Relaxed point defects in Zr2CrAl3 (R-3m)

Each is one defect in a periodic cell, named by the atoms that it adds and removes. Nearby atoms may have rearranged, and its site needn't be the most stable one. Unless it was free, the lattice is the bulk crystal's, which may come from another functional.

One Zr vacancy (Al24Cr8Zr15, net moment 0.5 μB), relaxed in r2SCAN:
47
Lattice="-5.3502 -3.0889 -8.5598 5.3502 -3.0889 -8.5598 0 -6.1779 8.5598" pbc="T T T"
Cr 0 -6.178 -17.094
Al 0 -7.718 -14.974
Al -1.334 -5.408 -14.974
Al 1.334 -5.408 -14.974
Al 0 -10.822 -10.666
Al -4.022 -3.856 -10.666
Al 4.022 -3.856 -10.666
Zr 0 -6.178 -9.292
Zr 0 -9.277 -8.053
Zr -2.684 -4.628 -8.053
Zr 2.684 -4.628 -8.053
Al -1.328 -6.945 -6.457
Al 1.328 -6.945 -6.457
Al 0 -4.645 -6.457
Al -2.658 -9.267 -6.421
Al 2.658 -9.267 -6.421
Al -4.004 -6.936 -6.421
Al 4.004 -6.936 -6.421
Al -1.346 -2.331 -6.421
Al 1.346 -2.331 -6.421
Zr 0 -9.293 -4.78
Zr -2.698 -4.62 -4.78
Zr 2.698 -4.62 -4.78
Cr 0 -6.178 -4.3
Zr -2.667 -7.718 -3.776
Zr 2.667 -7.718 -3.776
Zr 0 -3.098 -3.776
Al 0 -7.717 -2.154
Al -1.333 -5.408 -2.154
Al 1.333 -5.408 -2.154
Al -1.361 -10.005 -2.117
Al 1.361 -10.005 -2.117
Al -3.995 -5.443 -2.117
Al 3.995 -5.443 -2.117
Al -2.634 -3.086 -2.117
Al 2.634 -3.086 -2.117
Zr -2.673 -7.721 -0.502
Zr 2.673 -7.721 -0.502
Zr 0 -3.091 -0.502
Cr 0 -9.236 -0.007
Cr -2.649 -4.649 -0.007
Cr 2.649 -4.649 -0.007
Zr 0 -6.178 0.513
Zr 0 -6.178 3.794
Cr -2.631 -7.697 4.293
Cr 2.631 -7.697 4.293
Cr 0 -3.14 4.293

One Cr vacancy (Al24Cr7Zr16, net moment 2.1 μB), relaxed in r2SCAN:
47
Lattice="-5.3502 -3.0889 -8.5598 5.3502 -3.0889 -8.5598 0 -6.1779 8.5598" pbc="T T T"
Zr 0 -6.178 -12.393
Al 0 -10.82 -10.606
Al -4.021 -3.857 -10.606
Al 4.021 -3.857 -10.606
Zr 0 -6.178 -9.073
Cr 0 -3.089 -8.56
Zr 0 -9.23 -8.044
Zr -2.643 -4.652 -8.044
Zr 2.643 -4.652 -8.044
Al -2.669 -9.275 -6.419
Al 2.669 -9.275 -6.419
Al -4.017 -6.941 -6.419
Al -1.337 -6.95 -6.418
Al 1.337 -6.95 -6.418
Al 4.017 -6.941 -6.419
Al 0 -4.634 -6.418
Al -1.348 -2.318 -6.419
Al 1.348 -2.318 -6.419
Zr 0 -9.288 -4.797
Zr -2.694 -4.623 -4.797
Zr 2.694 -4.623 -4.797
Cr 0 -6.178 -4.28
Cr -2.675 -1.544 -4.28
Cr 2.675 -1.544 -4.28
Zr -2.694 -7.733 -3.763
Zr 2.694 -7.733 -3.763
Zr 0 -3.068 -3.763
Al -1.348 -10.038 -2.141
Al 1.348 -10.038 -2.141
Al 0 -7.722 -2.142
Al -4.017 -5.415 -2.141
Al -1.337 -5.406 -2.142
Al 1.337 -5.406 -2.142
Al 4.017 -5.415 -2.141
Al -2.669 -3.081 -2.141
Al 2.669 -3.081 -2.141
Zr -2.643 -7.704 -0.515
Zr 2.643 -7.704 -0.515
Zr 0 -3.126 -0.515
Cr -2.675 -4.633 0
Cr 2.675 -4.633 0
Zr 0 -6.178 0.513
Al -4.021 -8.499 2.046
Al 4.021 -8.499 2.046
Al 0 -1.535 2.046
Zr 0 -6.178 3.833
Cr 0 -3.089 4.28

One Al vacancy (Al23Cr8Zr16), relaxed in r2SCAN:
47
Lattice="-5.3502 -3.0889 -8.5598 5.3502 -3.0889 -8.5598 0 -6.1779 8.5598" pbc="T T T"
Cr 0.003 -9.258 -12.831
Zr -0.051 -6.175 -12.353
Al -1.334 -8.497 -10.695
Al 1.354 -8.364 -10.717
Al 1.354 -3.992 -10.682
Zr -0.051 -6.182 -9.046
Cr -2.675 -7.719 -8.554
Cr 2.675 -7.704 -8.552
Cr 0.003 -3.098 -8.568
Zr 0.006 -9.256 -8.065
Zr -2.675 -4.629 -8.068
Zr 2.675 -4.639 -8.046
Al 1.335 -6.951 -6.414
Al -4.008 -6.95 -6.405
Al -1.342 -6.95 -6.405
Al 0 -4.634 -6.42
Zr 0.006 -9.278 -4.774
Zr -2.675 -4.628 -4.793
Zr 2.675 -4.638 -4.771
Cr -0.003 -6.169 -4.272
Cr -2.675 -1.563 -4.287
Cr 2.675 -1.548 -4.285
Zr -2.675 -7.7 -3.768
Zr 2.675 -7.727 -3.774
Zr 0.051 -3.086 -3.793
Al -1.354 -5.275 -2.157
Al -1.334 -10.037 -2.145
Al 0 -7.723 -2.14
Al 1.334 -5.409 -2.135
Al 2.675 -3.089 -2.14
Al -1.354 -0.903 -2.122
Zr -2.675 -7.718 -0.505
Zr 2.675 -7.745 -0.511
Zr 0.051 -3.093 -0.486
Cr -0.003 -0.009 -0.008
Zr -0.006 -6.168 0.495
Al -4.015 -8.495 2.134
Al -1.335 -8.495 2.134
Al 1.342 -8.495 2.125
Al 4.008 -8.495 2.125
Al -2.675 -6.178 2.14
Al 2.675 -6.178 2.14
Al -1.335 -3.862 2.146
Al 0 -1.545 2.14
Zr -0.006 -6.189 3.786
Al 1.334 -6.948 6.415
Al 0 -4.634 6.42
